Relaxed structures: Ibam SiS2(010) on Fd-3m Ge(110)

3 cells of SiS2(010) on 4 of Ge(110), with [101] along [1-10]; the film is strained by +1.9% and −4.0% in the plane and +1.9% along its normal. The learned potential PET-MAD placed the film on the substrate, for up to three pairs of terminations. DFT then relaxed up to 6 Å on each side of the interface, with the rest of the substrate held and the rest of the film rigid, and the same atoms of each slab alone.

The interface (88 Ge, 8 H, 48 S and 24 Si atoms), relaxed in r2SCAN+rVV10:
168
Lattice="-8.0016 0 0 -4.0008 -11.316 0 0 0 56" pbc="T T F"
H -7.991 -9.374 7.405
H -3.99 -9.374 7.405
H -10.001 -6.181 7.401
H -6 -6.181 7.401
H -7.991 -3.716 7.405
H -3.99 -3.716 7.405
H -6 -0.522 7.401
H -1.999 -0.522 7.401
Ge -7.998 -8.464 8.647
Ge -3.997 -8.464 8.647
Ge -9.998 -7.087 8.647
Ge -5.997 -7.087 8.647
Ge -7.998 -2.807 8.647
Ge -3.997 -2.807 8.647
Ge -5.997 -1.429 8.647
Ge -1.997 -1.429 8.647
Ge -9.998 -11.315 10.618
Ge -5.998 -11.315 10.618
Ge -7.998 -9.898 10.618
Ge -3.997 -9.898 10.618
Ge -9.998 -5.657 10.618
Ge -5.998 -5.657 10.618
Ge -7.998 -4.24 10.618
Ge -3.997 -4.24 10.618
Ge -8 -8.487 12.621
Ge -3.999 -8.487 12.621
Ge -9.999 -7.07 12.62
Ge -5.999 -7.07 12.62
Ge -8 -2.829 12.621
Ge -3.999 -2.829 12.621
Ge -5.999 -1.412 12.62
Ge -1.998 -1.412 12.62
Ge -8.002 -9.902 14.621
Ge -4.001 -9.902 14.621
Ge -6.001 -5.658 14.621
Ge -2 -5.658 14.621
Ge -8.002 -4.244 14.621
Ge -4.001 -4.244 14.621
Ge -6.001 0 14.621
Ge -2 0 14.621
Ge -8.002 -8.487 16.621
Ge -4.001 -8.487 16.621
Ge -10.002 -7.073 16.621
Ge -6.001 -7.073 16.621
Ge -8.002 -2.829 16.621
Ge -4.001 -2.829 16.621
Ge -6.001 -1.414 16.621
Ge -2 -1.414 16.621
Ge -8.002 -9.902 18.622
Ge -4.001 -9.902 18.622
Ge -6.001 -5.658 18.622
Ge -2 -5.658 18.622
Ge -8.002 -4.244 18.622
Ge -4.001 -4.244 18.622
Ge -6.001 0 18.622
Ge -2 0 18.622
Ge -8.002 -8.487 20.622
Ge -4.001 -8.487 20.622
Ge -10.002 -7.073 20.622
Ge -6.001 -7.073 20.622
Ge -8.002 -2.829 20.622
Ge -4.001 -2.829 20.622
Ge -6.001 -1.414 20.622
Ge -2 -1.414 20.622
Ge -8.002 -9.902 22.623
Ge -4.001 -9.902 22.623
Ge -6.001 -5.658 22.623
Ge -2 -5.658 22.623
Ge -8.002 -4.244 22.623
Ge -4.001 -4.244 22.623
Ge -6.001 0 22.623
Ge -2 0 22.623
Ge -3.997 -8.512 24.645
Ge -10.002 -7.085 24.621
Ge -5.996 -7.085 24.622
Ge -8.001 -2.837 24.628
Ge -4.004 -2.841 24.637
Ge -5.998 -1.419 24.618
Ge -2.003 -1.418 24.624
Ge -7.997 -8.507 24.65
Ge -9.976 -11.311 26.644
Ge -6.005 -5.653 26.644
Ge -2.022 -5.627 26.625
Ge -8.007 -4.223 26.646
Ge -5.986 -11.303 26.651
Ge -7.985 -9.864 26.706
Ge -3.975 -9.883 26.687
Ge -4.019 -4.198 26.682
Ge -10.048 -7.469 28.193
Ge -6.021 -7.498 28.228
Ge -5.957 -1.851 28.201
Ge -1.963 -1.859 28.188
Ge -4.009 -8.754 28.948
Ge -7.966 -3.117 28.908
Ge -8.052 -8.703 28.955
Ge -3.963 -3.095 28.967
S -9.693 -10.878 31.552
S -6.105 -10.549 31.581
S -5.783 -6.871 31.596
S -10.182 -6.557 31.599
S -6.154 -3.06 31.89
S -1.787 -3.005 31.913
Si -7.916 -10.642 32.71
Si -5.947 -8.721 32.669
Si -3.974 -6.783 32.732
Si -1.999 -4.869 32.902
Si -5.909 -1.207 32.9
Si -7.963 -3.028 33.011
S -7.763 -8.8 33.776
S -4.137 -8.622 33.792
S -3.811 -5.078 33.998
S -4.099 -1.012 34.002
S -8.218 -4.858 34.074
S -7.693 -1.207 34.078
S -5.754 -10.692 36.525
S -10.154 -10.481 36.523
S -9.755 -6.92 36.525
S -6.153 -6.709 36.523
S -5.754 -3.148 36.525
S -2.152 -2.937 36.523
Si -3.954 -10.585 37.656
Si -9.954 -8.701 37.674
Si -7.955 -6.813 37.656
Si -5.953 -4.929 37.674
Si -3.954 -3.041 37.656
Si -1.952 -1.157 37.674
S -3.754 -8.804 38.806
S -8.151 -8.595 38.805
S -7.755 -5.032 38.806
S -4.15 -4.823 38.805
S -3.754 -1.26 38.806
S -8.151 -1.051 38.805
S -9.755 -10.692 41.362
S -6.153 -10.481 41.361
S -5.754 -6.92 41.362
S -10.154 -6.709 41.361
S -1.754 -3.148 41.362
S -6.153 -2.937 41.361
Si -7.955 -10.585 42.493
Si -5.953 -8.701 42.512
Si -3.954 -6.813 42.493
Si -1.952 -4.929 42.512
Si -7.955 -3.041 42.493
Si -5.953 -1.157 42.512
S -7.755 -8.804 43.644
S -4.15 -8.595 43.642
S -3.754 -5.032 43.644
S -8.151 -4.823 43.642
S -7.755 -1.26 43.644
S -4.15 -1.051 43.642
S -5.747 -10.694 46.27
S -10.164 -10.485 46.272
S -9.748 -6.922 46.27
S -6.163 -6.713 46.272
S -5.747 -3.15 46.27
S -2.162 -2.941 46.272
Si -3.956 -10.588 47.418
Si -9.956 -8.704 47.421
Si -7.957 -6.816 47.418
Si -5.955 -4.931 47.421
Si -3.956 -3.044 47.418
Si -1.955 -1.159 47.421
S -3.741 -8.814 48.577
S -8.169 -8.591 48.577
S -7.742 -5.042 48.577
S -4.168 -4.819 48.577
S -3.741 -1.27 48.577
S -8.169 -1.047 48.577

The strained slab of Ibam SiS2(010) alone (48 S and 24 Si atoms), relaxed in r2SCAN+rVV10:
72
Lattice="-8.0016 0 0 -4.0008 -11.316 0 0 0 30.24" pbc="T T F"
S -9.739 -10.703 6.626
S -6.166 -10.482 6.625
S -5.739 -6.931 6.626
S -10.166 -6.711 6.625
S -1.737 -3.16 6.626
S -6.166 -2.939 6.625
Si -7.952 -10.594 7.782
Si -5.953 -8.707 7.785
Si -3.952 -6.821 7.781
Si -1.952 -4.935 7.784
Si -7.953 -3.05 7.782
Si -5.953 -1.163 7.783
S -7.742 -8.813 8.934
S -4.158 -8.602 8.931
S -3.742 -5.041 8.933
S -8.16 -4.83 8.932
S -7.743 -1.269 8.932
S -4.159 -1.059 8.931
S -5.75 -10.696 11.562
S -10.149 -10.485 11.561
S -9.751 -6.924 11.562
S -6.148 -6.713 11.561
S -5.75 -3.152 11.562
S -2.148 -2.941 11.561
Si -3.949 -10.589 12.694
Si -9.949 -8.705 12.712
Si -7.95 -6.817 12.694
Si -5.948 -4.933 12.712
Si -3.949 -3.045 12.694
Si -1.947 -1.161 12.712
S -3.749 -8.808 13.844
S -8.146 -8.599 13.843
S -7.75 -5.036 13.844
S -4.146 -4.827 13.843
S -3.749 -1.264 13.844
S -8.146 -1.055 13.843
S -9.751 -10.696 16.4
S -6.148 -10.485 16.399
S -5.75 -6.924 16.4
S -10.149 -6.713 16.399
S -1.749 -3.152 16.4
S -6.148 -2.941 16.399
Si -7.95 -10.589 17.531
Si -5.948 -8.705 17.55
Si -3.949 -6.817 17.531
Si -1.947 -4.933 17.55
Si -7.95 -3.045 17.531
Si -5.948 -1.161 17.55
S -7.75 -8.808 18.681
S -4.146 -8.599 18.68
S -3.749 -5.036 18.681
S -8.146 -4.827 18.68
S -7.75 -1.264 18.681
S -4.146 -1.055 18.68
S -5.742 -10.698 21.308
S -10.159 -10.489 21.31
S -9.743 -6.926 21.308
S -6.159 -6.716 21.31
S -5.742 -3.154 21.308
S -2.158 -2.945 21.31
Si -3.951 -10.592 22.456
Si -9.952 -8.707 22.459
Si -7.952 -6.82 22.456
Si -5.951 -4.935 22.459
Si -3.951 -3.048 22.456
Si -1.95 -1.163 22.459
S -3.737 -8.818 23.615
S -8.165 -8.595 23.615
S -7.737 -5.046 23.615
S -4.164 -4.823 23.615
S -3.737 -1.274 23.615
S -8.165 -1.051 23.615
